Relaxed structures from a DFT study of the Σ19 (331)[1-10] symmetric tilt grain boundary in fluorite CoSi2

They can include metastable forms and reference structures, such as a clean host or a free molecule. Learned potentials proposed many of the starting structures, and made any amorphous part.

One form of the boundary (22 Co and 44 Si atoms), relaxed in r2SCAN:
66
Lattice="3.7587 0 0 1.8793 8.1918 0 0 0 27.0255" pbc="T T T"
Si 3.759 1.718 0.463
Co 1.879 0.408 0.803
Si 1.879 7.314 1.133
Si 1.879 4.774 1.722
Co 3.759 3.482 1.949
Si 1.879 2.183 2.247
Si 3.759 7.742 2.927
Co 1.879 6.438 3.342
Si 3.759 5.178 3.549
Si 3.759 2.664 4.041
Co 1.879 1.36 4.353
Si 3.759 0.113 4.543
Si 1.879 3.136 5.709
Co 3.759 4.381 5.709
Si 1.879 5.727 5.708
Si 3.759 0.111 6.874
Co 1.879 1.358 7.063
Si 3.759 2.663 7.376
Si 3.759 5.177 7.868
Co 1.879 6.436 8.074
Si 3.759 7.74 8.489
Si 1.879 2.182 9.169
Co 3.759 3.48 9.468
Si 1.879 4.772 9.694
Si 1.879 7.313 10.284
Co 1.879 0.407 10.612
Si 3.759 1.716 10.954
Si 3.759 4.32 11.587
Co 1.879 5.625 11.836
Si 3.759 6.913 12.174
Si 1.879 1.278 12.755
Co 3.759 2.565 13.094
Si 1.879 3.871 13.343
Si 1.879 6.474 13.976
Co 3.759 7.783 14.316
Si 3.759 0.877 14.645
Si 3.759 3.418 15.235
Co 1.879 4.71 15.461
Si 3.759 6.008 15.76
Si 1.879 0.45 16.439
Co 3.759 1.754 16.855
Si 1.879 3.014 17.062
Si 1.879 5.527 17.554
Co 3.759 6.832 17.866
Si 1.879 8.079 18.056
Si 3.759 2.464 19.221
Co 1.879 3.811 19.221
Si 3.759 5.056 19.221
Si 1.879 8.081 20.387
Co 3.759 6.834 20.576
Si 1.879 5.528 20.888
Si 1.879 3.015 21.381
Co 3.759 1.756 21.587
Si 1.879 0.452 22.002
Si 3.759 6.009 22.682
Co 1.879 4.711 22.981
Si 3.759 3.42 23.207
Si 3.759 0.879 23.797
Co 3.759 7.785 24.125
Si 1.879 6.475 24.466
Si 1.879 3.872 25.099
Co 3.759 2.567 25.348
Si 1.879 1.279 25.686
Si 3.759 6.914 26.268
Co 1.879 5.626 26.607
Si 3.759 4.321 26.856

The cleaved cell (22 Co and 44 Si atoms), relaxed in r2SCAN:
66
Lattice="3.7587 0 0 1.8793 8.1918 0 0 0 40.0255" pbc="T T F"
Si 1.882 3.151 6.993
Co 3.761 4.48 7.156
Si 1.882 5.72 7.538
Si 3.761 0.162 8.126
Co 1.882 1.389 8.361
Si 3.761 2.728 8.649
Si 3.761 5.301 9.282
Co 1.882 6.589 9.62
Si 3.761 7.881 9.913
Si 1.882 2.266 10.482
Co 3.761 3.567 10.798
Si 1.882 4.844 11.116
Si 1.882 7.464 11.745
Co 1.882 0.56 12.037
Si 3.761 1.845 12.328
Si 3.761 4.413 12.949
Co 1.882 5.724 13.236
Si 3.761 7.02 13.565
Si 1.882 1.398 14.169
Co 3.761 2.674 14.487
Si 1.882 3.979 14.726
Si 1.882 6.585 15.371
Co 3.761 7.894 15.718
Si 3.761 0.983 16.049
Si 3.761 3.522 16.621
Co 1.882 4.818 16.834
Si 3.761 6.107 17.155
Si 1.882 0.524 17.852
Co 3.761 1.849 18.275
Si 1.882 3.112 18.375
Si 1.882 5.586 18.945
Co 3.761 6.895 19.282
Si 1.882 8.158 19.46
Co 1.882 3.789 20.562
Si 3.761 5.054 20.578
Si 3.761 2.445 20.768
Si 1.882 8.025 21.794
Co 3.761 6.779 21.987
Si 1.882 5.468 22.275
Si 1.882 2.936 22.721
Co 3.761 1.679 23.03
Si 1.882 0.38 23.423
Si 3.761 5.927 24.076
Co 1.882 4.62 24.352
Si 3.761 3.342 24.62
Si 3.761 0.792 25.217
Co 3.761 7.691 25.539
Si 1.882 6.384 25.854
Si 1.882 3.782 26.478
Co 3.761 2.487 26.766
Si 1.882 1.193 27.089
Si 3.761 6.823 27.683
Co 1.882 5.532 27.981
Si 3.761 4.236 28.268
Si 3.761 1.614 28.893
Co 1.882 0.338 29.233
Si 1.882 7.233 29.544
Si 1.882 4.652 30.106
Co 3.761 3.355 30.388
Si 1.882 2.072 30.744
Si 3.761 7.687 31.377
Co 1.882 6.35 31.663
Si 3.761 5.113 31.898
Si 3.761 2.499 32.479
Co 1.882 1.25 32.868
Si 1.882 8.115 33.033
